Relaxed surfaces of AlMo3O8 (P-1)

Miller indices refer to the conventional cell with roughly a = 5.6 Å, b = 7.3 Å, c = 7.3 Å, alpha = 81.3°, beta = 113.2°, gamma = 113.2°. A slab's termination, or an adsorbate's site, needn't be the most stable one. Unless it was free, the lattice is the bulk crystal's, which may come from another functional.

A (001) slab (4 Al, 12 Mo and 32 O atoms), relaxed in r2SCAN with the first 16 atoms held:
48
Lattice="5.6604 0 0 2.809 6.5942 0 0 0 28.1155" pbc="T T F"
O 4.213 3.274 12.017
O 6.957 3.299 12.208
O 4.149 6.506 12.557
O 6.974 6.571 12.747
Mo 4.321 3.241 13.949
O 5.581 1.758 14.021
O 2.711 1.975 14.04
Mo 2.603 0.083 14.063
O 2.746 4.543 14.076
O 5.537 4.76 14.095
Mo 2.854 6.435 14.052
Mo 6.796 3.277 14.167
O 6.952 6.541 15.369
O 1.308 0.012 15.559
O 4.161 3.219 15.908
O 6.904 3.244 16.099
O 5.121 1.549 6.841
O 3.12 5.002 6.837
Mo 4.109 3.27 7.386
Mo 8.372 6.576 7.709
O 1.278 0.164 8.757
O 7.044 6.381 8.781
O 7.02 3.255 9.136
O 4.167 3.276 9.256
Mo 5.782 3.292 10.611
O 2.752 1.288 10.721
O 5.593 1.284 10.713
Mo 2.56 3.274 10.656
O 2.733 5.249 10.708
O 5.604 5.273 10.678
Al 4.169 6.558 10.703
Al 4.176 0.006 10.869
Al 6.941 6.512 17.247
O 5.514 1.245 17.437
O 2.724 1.269 17.408
O 2.705 5.23 17.395
O 5.524 5.234 17.402
Al 4.097 6.554 17.413
Mo 2.897 3.244 17.46
Mo 5.335 3.226 17.504
O 6.95 3.242 18.859
O 4.097 3.263 18.98
O 4.074 0.137 19.335
O 4.179 6.354 19.359
Mo 5.555 6.537 20.407
Mo 7.009 3.249 20.73
O 2.338 1.516 21.279
O 5.997 4.969 21.275

A (001) slab (4 Al, 12 Mo and 32 O atoms, net moment 1.1 μB), relaxed in r2SCAN with the first 20 atoms held:
48
Lattice="5.6604 0 0 2.809 6.5942 0 0 0 27.7306" pbc="T T F"
Mo 5.759 3.27 12.135
O 5.613 5.25 12.133
Al 4.166 6.528 12.062
O 2.735 1.293 12.199
O 5.627 1.292 12.17
Mo 2.589 3.274 12.198
O 2.721 5.252 12.162
Al 4.182 0.015 12.27
O 4.213 3.274 13.5
O 6.957 3.299 13.691
O 4.149 6.506 14.04
O 6.974 6.571 14.23
Mo 4.321 3.241 15.433
Mo 2.603 0.083 15.547
O 5.581 1.758 15.504
O 2.711 1.975 15.523
Mo 2.854 6.435 15.535
Mo 6.796 3.277 15.65
O 2.746 4.543 15.559
O 5.537 4.76 15.578
O 7.118 6.191 7.419
O 1.433 0.121 7.594
O 2.917 1.908 8.499
O 5.591 2.134 8.481
Mo 1.596 3.376 8.719
Mo 5.77 6.552 8.709
Mo 5.558 0.252 8.79
O 5.623 4.619 8.791
O 2.873 4.865 8.906
Mo 4.075 3.383 8.999
O 1.377 0.079 10.123
O 4.204 0.097 10.247
O 1.389 3.213 10.622
O 4.14 3.233 10.828
O 6.956 6.535 16.838
O 1.311 0.004 17.041
O 4.173 3.181 17.515
O 6.906 3.225 17.626
Al 6.944 6.365 18.65
Al 4.115 6.411 18.821
O 2.704 5.206 18.94
O 2.748 1.144 19.008
Mo 2.829 3.09 19.013
O 5.531 5.239 18.991
O 5.501 1.103 19.056
Mo 5.421 3.066 19.065
O 1.294 3.038 20.184
O 4.112 3.507 20.371
